Relaxed structures: P21/m HfS3(001) on Pnna BiTaO4(010)

3 cells of HfS3(001) on 2 of BiTaO4(010), with [100] along [001]; the film is strained by +4.6% and −2.6% in the plane and −1.1% along its normal. The learned potential PET-MAD placed the film on the substrate, for up to three pairs of terminations. DFT then relaxed up to 6 Å on each side of the interface, with the rest of the substrate held and the rest of the film rigid, and the same atoms of each slab alone.

The interface (16 Bi, 18 Hf, 64 O, 54 S and 16 Ta atoms), relaxed in r2SCAN+rVV10:
168
Lattice="4.963 0 0 0 11.2677 0 0 0 64" pbc="T T F"
Bi 3.577 4.12 7.677
Bi 3.577 9.754 7.677
O 4.352 2.3 8.261
O 4.352 7.934 8.261
O 0.301 4.998 8.403
O 0.301 10.632 8.403
O 2.445 0.697 9.509
O 2.577 3.676 9.485
O 2.445 6.33 9.509
O 2.577 9.309 9.485
Ta 3.711 1.939 10.062
Ta 1.134 4.866 10.146
Ta 3.711 7.573 10.062
Ta 1.134 10.5 10.146
O 4.94 0.692 10.825
O 0.056 3.455 10.776
O 4.94 6.326 10.825
O 0.056 9.089 10.776
O 2.872 2.343 11.829
O 2.872 7.977 11.829
O 2.021 5.131 11.929
O 2.021 10.764 11.929
Bi 1.36 1.408 13.026
Bi 3.603 4.225 13.026
Bi 1.36 7.042 13.026
Bi 3.603 9.859 13.026
O 2.92 0.492 14.169
O 2.043 3.309 14.169
O 2.92 6.126 14.169
O 2.043 8.943 14.169
O 0.035 2.023 15.32
O 4.928 4.84 15.32
O 0.035 7.657 15.32
O 4.928 10.474 15.32
Ta 3.722 0.765 15.965
Ta 1.241 3.581 15.965
Ta 3.722 6.398 15.965
Ta 1.241 9.215 15.965
O 2.446 2.023 16.61
O 2.517 4.84 16.61
O 2.446 7.657 16.61
O 2.517 10.474 16.61
O 4.525 0.492 17.76
O 0.438 3.309 17.76
O 4.525 6.126 17.76
O 0.438 8.943 17.76
Bi 1.121 1.408 18.904
Bi 3.842 4.225 18.904
Bi 1.121 7.042 18.904
Bi 3.842 9.859 18.904
O 4.525 2.325 20.047
O 0.438 5.142 20.047
O 4.525 7.959 20.047
O 0.438 10.776 20.047
O 2.446 0.793 21.198
O 2.517 3.61 21.198
O 2.446 6.427 21.198
O 2.517 9.244 21.198
Ta 3.722 2.052 21.843
Ta 1.241 4.869 21.843
Ta 3.722 7.686 21.843
Ta 1.241 10.503 21.843
O 0.035 0.793 22.488
O 4.928 3.61 22.488
O 0.035 6.427 22.488
O 4.928 9.244 22.488
O 2.92 2.325 23.638
O 2.043 5.142 23.638
O 2.92 7.959 23.638
O 2.043 10.776 23.638
Bi 1.36 1.408 24.782
Bi 3.603 4.225 24.782
Bi 1.36 7.042 24.782
Bi 3.603 9.859 24.782
O 2.949 0.494 25.886
O 2.945 6.121 25.894
O 2.076 3.318 26
O 2.066 8.952 25.982
O 0.146 1.899 27.077
O 4.747 4.618 27.109
O 0.135 7.532 27.069
O 4.74 10.256 27.08
Ta 3.845 0.656 27.666
Ta 3.843 6.282 27.675
Ta 1.243 3.563 27.829
Ta 1.228 9.2 27.801
O 2.576 2.027 28.3
O 2.568 7.671 28.287
O 2.231 5.09 28.419
O 2.224 10.722 28.385
O 4.554 0.43 29.45
O 4.571 6.094 29.456
O 0.641 8.725 29.546
O 0.668 3.049 29.565
Bi 1.485 1.098 29.968
Bi 1.486 6.802 29.973
S 3.163 2.033 32.947
S 0.292 9.522 32.947
S 3.18 9.514 32.866
S 0.272 2.006 32.964
S 3.161 5.744 32.958
S 0.27 5.758 32.963
Hf 4.187 0.114 34.437
Hf 4.19 7.655 34.44
Hf 4.196 3.888 34.473
S 1.708 0.125 35.407
S 1.713 3.886 35.42
S 1.71 7.647 35.408
S 4.191 1.996 36.273
S 4.192 5.775 36.277
S 4.187 9.52 36.27
Hf 1.709 2.007 37.237
Hf 1.709 5.763 37.237
Hf 1.709 9.518 37.237
S 2.738 0.109 38.746
S 0.67 0.155 38.737
S 0.67 3.911 38.737
S 2.738 3.865 38.746
S 2.738 7.621 38.746
S 0.67 7.667 38.737
S 2.002 2.02 41.782
S 4.067 1.99 41.771
S 4.067 5.745 41.771
S 2.002 5.776 41.782
S 2.002 9.531 41.782
S 4.067 9.501 41.771
Hf 3.04 0.127 43.283
Hf 3.04 3.883 43.283
Hf 3.04 7.639 43.283
S 0.561 0.128 44.238
S 0.561 3.884 44.238
S 0.561 7.64 44.238
S 3.042 2.005 45.099
S 3.042 5.761 45.099
S 3.042 9.517 45.099
Hf 0.561 2.007 46.056
Hf 0.561 5.763 46.056
Hf 0.561 9.518 46.056
S 1.59 0.109 47.565
S 4.485 0.155 47.556
S 1.59 3.865 47.565
S 4.485 3.911 47.556
S 1.59 7.621 47.565
S 4.485 7.667 47.556
S 0.854 2.02 50.601
S 2.919 1.99 50.59
S 2.919 5.745 50.59
S 0.854 5.776 50.601
S 0.854 9.531 50.601
S 2.919 9.501 50.59
Hf 1.892 0.127 52.102
Hf 1.892 3.883 52.102
Hf 1.892 7.639 52.102
S 4.375 0.124 53.053
S 4.375 3.88 53.053
S 4.375 7.636 53.053
S 1.893 2.003 53.906
S 1.893 5.759 53.906
S 1.893 9.515 53.906
Hf 4.374 2.005 54.864
Hf 4.374 5.76 54.864
Hf 4.374 9.516 54.864
S 0.438 0.111 56.373
S 3.331 0.14 56.358
S 0.438 3.867 56.373
S 3.331 3.896 56.358
S 0.438 7.623 56.373
S 3.331 7.651 56.358

The strained slab of P21/m HfS3(001) alone (18 Hf and 54 S atoms), relaxed in r2SCAN+rVV10:
72
Lattice="4.963 0 0 0 11.2677 0 0 0 38.4" pbc="T T F"
S 0.265 2.009 7.47
S 3.149 2.019 7.478
S 0.264 5.765 7.468
S 3.148 5.775 7.479
S 0.264 9.521 7.468
S 3.148 9.53 7.479
Hf 4.191 0.136 8.982
Hf 4.191 3.892 8.982
Hf 4.192 7.648 8.982
S 1.71 0.136 9.945
S 1.71 3.892 9.945
S 1.711 7.648 9.945
S 4.191 2.014 10.807
S 4.191 5.77 10.807
S 4.191 9.526 10.807
Hf 1.709 2.013 11.769
Hf 1.709 5.769 11.769
Hf 1.709 9.525 11.769
S 2.738 0.115 13.278
S 0.669 0.162 13.269
S 0.669 3.917 13.269
S 2.738 3.871 13.278
S 2.738 7.627 13.278
S 0.669 7.673 13.269
S 2.002 2.026 16.314
S 4.067 1.996 16.302
S 2.002 5.782 16.314
S 4.067 5.752 16.302
S 2.002 9.538 16.314
S 4.067 9.508 16.302
Hf 3.04 0.133 17.814
Hf 3.04 3.889 17.814
Hf 3.04 7.645 17.814
S 0.561 0.134 18.77
S 0.561 3.89 18.77
S 0.561 7.646 18.77
S 3.042 2.011 19.63
S 3.042 5.767 19.63
S 3.042 9.523 19.63
Hf 0.561 2.013 20.588
Hf 0.561 5.769 20.588
Hf 0.561 9.525 20.588
S 1.59 0.115 22.097
S 4.485 0.162 22.088
S 1.59 3.871 22.097
S 4.485 3.917 22.088
S 1.59 7.627 22.097
S 4.485 7.673 22.088
S 0.854 2.026 25.133
S 2.919 1.996 25.121
S 0.854 5.782 25.133
S 2.919 5.752 25.121
S 0.854 9.538 25.133
S 2.919 9.508 25.121
Hf 1.892 0.133 26.633
Hf 1.892 3.889 26.633
Hf 1.892 7.645 26.633
S 4.375 0.131 27.585
S 4.375 3.886 27.585
S 4.375 7.642 27.585
S 1.893 2.01 28.438
S 1.893 5.766 28.438
S 1.893 9.521 28.438
Hf 4.374 2.011 29.395
Hf 4.374 5.767 29.395
Hf 4.374 9.523 29.395
S 0.438 0.117 30.905
S 3.331 0.146 30.889
S 0.438 3.873 30.905
S 3.331 3.902 30.889
S 0.438 7.629 30.905
S 3.331 7.658 30.889
